Relaxed surfaces of MnFeGe2 (P21)

Miller indices refer to the conventional cell with roughly a = 4.8 Å, b = 4.8 Å, c = 4.8 Å, beta = 90.0°. A slab's termination, or an adsorbate's site, needn't be the most stable one. Unless it was free, the lattice is the bulk crystal's, which may come from another functional.

A (101) slab (8 Fe, 16 Ge and 8 Mn atoms, net moment 41.6 μB), relaxed in r2SCAN:
32
Lattice="4.8142 0 0 0 6.6333 0 0 0 27.4694" pbc="T T F"
Ge 1.944 0.176 7.114
Ge 0.709 4.608 7.533
Fe 4.358 0.089 7.988
Mn 3.088 4.323 8.419
Mn 0.72 2.359 8.668
Ge 3.157 1.884 9.234
Fe 1.632 6.553 9.6
Ge 4.005 5.781 10.191
Ge 1.605 4.125 10.511
Ge 0.703 1.505 11.223
Fe 4.071 3.362 11.162
Mn 3.023 0.92 11.871
Mn 0.651 5.781 12.166
Ge 3.128 5.211 12.85
Fe 1.717 3.309 12.903
Ge 4.035 2.514 13.513
Ge 1.628 0.864 13.957
Fe 4.124 0.07 14.566
Ge 0.721 4.801 14.62
Mn 3.058 4.231 15.303
Mn 0.616 2.459 15.598
Ge 3.11 1.873 16.246
Fe 1.664 0.017 16.308
Ge 4.012 5.887 16.958
Ge 1.598 4.231 17.279
Fe 4.039 3.459 17.869
Ge 0.75 1.494 18.235
Mn 3.127 1.019 18.801
Mn 0.681 5.689 19.051
Fe 1.951 3.29 19.482
Ge 3.116 5.404 19.936
Ge 4.351 3.202 20.356

A (011) slab (8 Fe, 16 Ge and 8 Mn atoms, net moment 40.8 μB), relaxed in r2SCAN with the first 10 atoms held:
32
Lattice="4.7469 0 0 -0.1295 6.7718 0 0 0 27.4228" pbc="T T F"
Fe 3.087 6.001 11.967
Mn 0.818 4.348 12.108
Fe 1.919 1.751 12.841
Ge 3.274 3.696 12.895
Ge 4.202 0.978 13.511
Ge 1.732 6.077 13.911
Ge 0.934 3.314 14.572
Mn 4.188 5.297 14.571
Fe 3.216 2.652 15.352
Mn 0.948 0.999 15.494
Ge 1.922 5.107 7.036
Ge 0.751 2.979 7.67
Mn 4.281 5.163 7.883
Fe 3.119 2.686 8.622
Mn 0.913 0.776 8.741
Ge 3.32 0.279 9.167
Fe 1.735 5.095 9.57
Ge 4.057 4.342 10.186
Ge 1.682 2.657 10.516
Mn 4.107 1.832 11.14
Ge 0.801 6.686 11.22
Fe 1.868 5.189 16.243
Ge 3.388 0.334 16.254
Ge 4.179 4.409 16.934
Ge 1.861 2.747 17.261
Mn 4.293 1.952 17.866
Ge 0.931 6.73 18.204
Fe 3.264 6.284 18.711
Mn 0.962 4.325 18.94
Fe 2.217 1.795 19.485
Ge 3.326 4.067 19.843
Ge 4.581 1.921 20.386

A (001) slab (6 Fe, 12 Ge and 6 Mn atoms, net moment 30.6 μB), relaxed in r2SCAN with the first 8 atoms held:
24
Lattice="4.8142 0 0 0 4.7469 0 0 0 27.3037" pbc="T T F"
Mn 0.663 3.799 11.902
Ge 3.16 2.886 11.968
Ge 0.753 1.343 12.92
Mn 3.07 0.43 12.986
Fe 4.146 2.698 14.249
Ge 1.661 3.684 14.381
Ge 4.068 0.416 15.27
Fe 1.738 1.401 15.401
Ge 2.951 3.09 7.087
Mn 0.48 3.911 7.303
Ge 0.745 1.518 8.004
Mn 3.091 0.677 8.178
Fe 4.194 2.847 9.519
Ge 1.739 3.82 9.625
Ge 4.107 0.561 10.473
Fe 1.721 1.524 10.617
Mn 0.686 3.649 16.695
Ge 3.112 2.766 16.801
Mn 3.09 0.298 17.73
Ge 0.734 1.205 17.674
Fe 4.199 2.711 19.021
Fe 2.06 1.522 19.751
Ge 1.817 3.843 19.814
Ge 4.24 0.413 20.104

A (010) slab (6 Fe, 12 Ge and 6 Mn atoms, net moment 30.8 μB), relaxed in r2SCAN with the first 8 atoms held:
24
Lattice="4.7641 0 0 0.129 4.7451 0 0 0 27.3914" pbc="T T F"
Ge 4.332 1.614 12.044
Mn 0.652 4.042 11.954
Fe 1.853 1.74 13.03
Ge 2.936 3.994 12.952
Mn 4.241 0.703 14.361
Ge 0.561 3.131 14.451
Ge 1.958 0.751 15.359
Fe 3.04 3.005 15.437
Ge 4.481 1.85 7.058
Mn 0.705 4.269 7.292
Ge 3.04 3.932 7.976
Fe 1.956 1.701 8.246
Mn 4.237 0.751 9.527
Ge 0.571 3.14 9.638
Ge 1.965 0.713 10.52
Fe 3.045 3.019 10.623
Mn 0.62 4.014 16.749
Ge 4.345 1.672 16.992
Ge 2.899 4.084 17.714
Fe 1.889 1.758 17.875
Mn 4.438 0.495 19.255
Fe 3.186 2.774 19.773
Ge 0.781 2.785 20.028
Ge 2.122 0.558 20.288

A (100) slab (6 Fe, 12 Ge and 6 Mn atoms, net moment 30.4 μB), relaxed in r2SCAN:
24
Lattice="4.8142 0 0 0 4.7641 0 0 0 27.2497" pbc="T T F"
Ge 0.79 0.832 7.075
Fe 1.692 3.309 7.484
Ge 4.076 3.02 7.935
Mn 3.065 0.737 8.117
Mn 0.689 4.404 9.583
Ge 1.636 2.076 9.699
Ge 3.174 4.424 10.417
Fe 4.121 1.987 10.6
Fe 1.76 3.208 11.919
Ge 0.738 0.704 12.01
Mn 3.063 0.774 12.918
Ge 4.075 3.061 12.864
Mn 0.656 4.506 14.332
Ge 1.667 2.219 14.386
Ge 3.145 4.576 15.239
Fe 4.167 2.072 15.331
Fe 1.714 3.294 16.65
Ge 0.767 0.856 16.833
Ge 4.043 3.204 17.551
Mn 3.096 0.877 17.666
Mn 0.658 4.543 19.133
Ge 1.669 2.26 19.315
Fe 4.099 1.971 19.766
Ge 3.198 4.448 20.175

A (110) slab (8 Fe, 16 Ge and 8 Mn atoms, net moment 40.9 μB), relaxed in r2SCAN with the first 12 atoms held:
32
Lattice="4.7641 0 0 0.129 6.7596 0 0 0 27.3601" pbc="T T F"
Ge 4.461 2.214 11.129
Fe 3.169 4.203 11.122
Fe 1.982 1.6 11.911
Mn 4.499 6.684 12.107
Mn 0.781 3.982 12.795
Ge 2.216 6.007 12.842
Ge 3.065 3.238 13.461
Ge 0.69 1.564 13.899
Fe 3.169 0.774 14.502
Ge 4.59 5.545 14.509
Fe 2.111 4.931 15.29
Mn 4.499 3.255 15.486
Ge 0.715 0.889 6.97
Ge 4.503 5.437 7.549
Fe 3.102 0.799 7.905
Fe 2.101 5.201 8.501
Mn 4.441 3.181 8.629
Ge 2.111 2.723 9.206
Mn 0.654 0.63 9.493
Ge 3.095 6.681 10.156
Ge 0.692 4.967 10.477
Mn 0.686 0.614 16.224
Ge 2.199 2.578 16.16
Ge 3.137 6.579 16.834
Ge 0.798 4.92 17.257
Fe 3.24 4.11 17.793
Ge 4.622 2.192 18.303
Fe 2.21 1.618 18.482
Mn 4.573 6.537 18.853
Mn 1.194 3.978 19.546
Ge 2.189 6.327 19.749
Ge 3.574 4.328 20.356

A (102) slab (10 Fe, 20 Ge and 10 Mn atoms, net moment 53.8 μB), relaxed in r2SCAN:
40
Lattice="4.8142 0 0 0 10.5057 0 0 0 23.4916" pbc="T T F"
Ge 0.735 7.899 6.8
Ge 2.008 10.156 7.145
Ge 4.161 2.014 7.271
Mn 0.594 5.418 7.377
Fe 1.778 2.532 7.505
Ge 3.038 4.651 7.497
Mn 3.098 7.268 7.519
Fe 4.396 9.732 7.921
Mn 0.664 1.093 9.342
Ge 0.651 3.639 9.335
Fe 1.655 8.98 9.356
Ge 1.7 6.37 9.534
Ge 3.111 0.408 9.733
Mn 3.016 2.954 9.749
Ge 4.041 8.076 9.685
Fe 4.127 5.494 9.86
Ge 0.712 9.965 11.427
Fe 1.627 4.855 11.577
Mn 0.643 7.421 11.593
Ge 1.576 2.179 11.669
Ge 3.983 3.951 11.823
Fe 4.034 1.276 11.915
Mn 3.05 9.215 11.898
Ge 3.119 6.671 12.065
Fe 1.72 0.637 13.632
Mn 0.609 3.177 13.742
Ge 0.704 5.722 13.758
Ge 1.634 8.56 13.807
Ge 4.107 10.266 13.957
Mn 3.071 5.037 14.15
Fe 4.062 7.656 14.136
Ge 3.058 2.491 14.156
Fe 1.988 6.904 15.571
Ge 0.631 1.479 15.995
Fe 4.185 3.598 15.987
Mn 0.691 9.368 15.973
Mn 3.001 0.712 16.115
Ge 1.754 4.116 16.22
Ge 4.415 6.48 16.346
Ge 3.142 8.737 16.691

A (10-2) slab (10 Fe, 20 Ge and 10 Mn atoms, net moment 53.1 μB), relaxed in r2SCAN:
40
Lattice="4.8142 0 0 0 10.7372 0 0 0 23.3538" pbc="T T F"
Ge 1.675 1.599 7.008
Ge 0.481 9.857 7.093
Ge 4.229 4.838 7.447
Mn 0.626 7.058 7.355
Ge 3.083 7.619 7.409
Fe 1.93 3.982 7.545
Fe 4.118 2.365 7.737
Mn 2.87 10.278 7.786
Ge 1.772 5.883 9.246
Fe 1.722 8.417 9.325
Mn 0.629 0.379 9.358
Ge 0.771 2.981 9.548
Ge 3.09 1.228 9.651
Mn 3.139 3.897 9.787
Fe 4.192 6.62 9.769
Ge 4.09 9.094 9.771
Mn 0.718 4.623 11.432
Ge 1.668 10.084 11.357
Fe 1.739 1.867 11.534
Ge 0.789 7.295 11.593
Fe 4.147 0.159 11.82
Ge 3.197 5.468 11.761
Mn 3.126 8.14 11.922
Ge 4.075 2.68 11.997
Ge 1.683 3.669 13.583
Fe 1.785 6.143 13.585
Mn 0.732 8.866 13.567
Ge 0.683 0.798 13.703
Ge 3.179 9.782 13.806
Mn 3.036 1.647 13.995
Fe 4.129 4.347 14.029
Ge 4.179 6.88 14.108
Mn 0.463 2.485 15.568
Fe 1.711 10.398 15.617
Fe 4.337 8.782 15.809
Ge 0.676 5.144 15.945
Ge 1.822 7.925 15.906
Mn 3.033 5.705 15.999
Ge 4.082 0.427 16.346
Ge 2.888 2.906 16.261

A (10-1) slab (8 Fe, 16 Ge and 8 Mn atoms, net moment 41.7 μB), relaxed in r2SCAN:
32
Lattice="4.8142 0 0 0 6.8161 0 0 0 27.1494" pbc="T T F"
Ge 0.404 3.753 6.96
Ge 1.784 5.719 7.59
Mn 2.838 3.327 7.71
Fe 4.152 5.78 8.567
Fe 1.708 0.994 8.779
Ge 4.087 1.451 8.979
Mn 0.693 3.486 9.531
Ge 3.158 4.167 10.081
Ge 0.841 5.959 10.425
Mn 3.212 6.736 10.984
Ge 1.715 1.899 11.137
Fe 4.19 2.495 11.84
Fe 1.777 4.266 12.005
Ge 4.108 4.854 12.723
Mn 0.7 0.068 12.77
Ge 3.197 0.776 13.371
Ge 0.789 2.571 13.778
Mn 3.107 3.28 14.379
Ge 1.701 5.309 14.426
Fe 4.184 5.898 15.144
Fe 1.783 0.852 15.31
Ge 4.123 1.449 16.012
Mn 0.805 3.428 16.166
Ge 3.248 4.205 16.724
Ge 0.751 5.997 17.068
Mn 3.1 6.678 17.618
Ge 1.68 1.897 18.171
Fe 4.115 2.354 18.37
Fe 1.745 4.384 18.583
Mn 0.431 0.021 19.44
Ge 4.191 4.445 19.56
Ge 2.811 6.411 20.19

A (210) slab (10 Fe, 20 Ge and 10 Mn atoms, net moment 51.7 μB), relaxed in r2SCAN with the first 10 atoms held:
40
Lattice="4.7641 0 0 0.129 10.7341 0 0 0 23.4838" pbc="T T F"
Ge 2.087 0.94 9.959
Mn 0.781 5.449 11.406
Ge 4.59 10.711 11.396
Mn 4.499 8.23 11.603
Ge 0.69 2.806 11.692
Ge 3.065 4.533 11.804
Fe 2.111 9.882 11.944
Fe 3.169 1.867 12.016
Ge 2.216 7.356 12.088
Ge 4.59 6.393 13.524
Ge 4.461 8.574 6.947
Ge 0.904 0.001 7.025
Mn 0.8 3.249 7.29
Ge 3.102 2.333 7.37
Ge 2.09 5.362 7.464
Mn 4.394 6.172 7.463
Fe 2.054 7.859 7.736
Fe 3.416 10.586 7.96
Ge 4.354 4.249 9.207
Mn 0.81 9.739 9.356
Mn 4.41 1.733 9.472
Ge 0.737 7.126 9.577
Fe 1.964 3.462 9.75
Ge 3.131 8.854 9.676
Fe 3.17 6.198 9.91
Mn 0.686 1.137 13.582
Mn 4.457 3.89 13.747
Ge 3.032 0.226 13.88
Ge 0.836 9.232 13.854
Fe 2.143 5.543 14.068
Fe 3.288 8.327 14.135
Ge 2.135 3.02 14.171
Mn 1.222 7.449 15.597
Fe 1.86 1.2 15.91
Mn 4.531 10.354 15.856
Fe 3.149 4.268 15.959
Ge 4.317 2.105 16.13
Ge 0.733 4.81 16.091
Ge 3.569 6.798 16.193
Ge 2.19 9.565 16.455

A (021) slab (10 Fe, 20 Ge and 10 Mn atoms, net moment 52.1 μB), relaxed in r2SCAN with the first 10 atoms held:
40
Lattice="4.7469 0 0 -0.259 10.6723 0 0 0 23.5523" pbc="T T F"
Ge 3.145 2.087 9.967
Ge 0.804 1.193 11.437
Fe 1.66 6.681 11.447
Mn 0.559 9.376 11.576
Ge 1.602 4.022 11.687
Ge 3.943 5.735 11.838
Fe 3.087 0.317 11.967
Mn 4.058 3.073 12.065
Ge 3.015 8.509 12.116
Ge 0.675 7.614 13.585
Ge 0.675 9.723 7.067
Ge 1.933 1.648 7.222
Ge 2.959 6.345 7.349
Mn 0.554 7.203 7.334
Ge 4.002 3.663 7.434
Fe 1.679 4.297 7.553
Fe 2.935 8.749 7.763
Mn 4.302 0.948 7.861
Fe 1.767 0.225 9.342
Mn 0.726 2.883 9.433
Ge 0.598 5.438 9.356
Ge 1.424 8.257 9.55
Fe 2.937 4.56 9.748
Ge 3.818 9.967 9.702
Mn 3.813 7.288 9.84
Fe 1.813 2.451 13.661
Mn 0.706 5.113 13.754
Ge 1.52 10.49 13.841
Ge 4.151 1.454 13.945
Fe 2.966 6.88 14.206
Mn 3.949 9.529 14.156
Ge 3.106 4.352 14.305
Fe 1.832 8.767 15.528
Mn 0.812 0.788 15.943
Fe 2.957 2.392 15.915
Ge 0.659 3.296 16.118
Ge 1.707 6.112 16.201
Mn 4.124 5.473 16.259
Ge 4.204 8.235 16.322
Ge 2.951 10.658 16.551
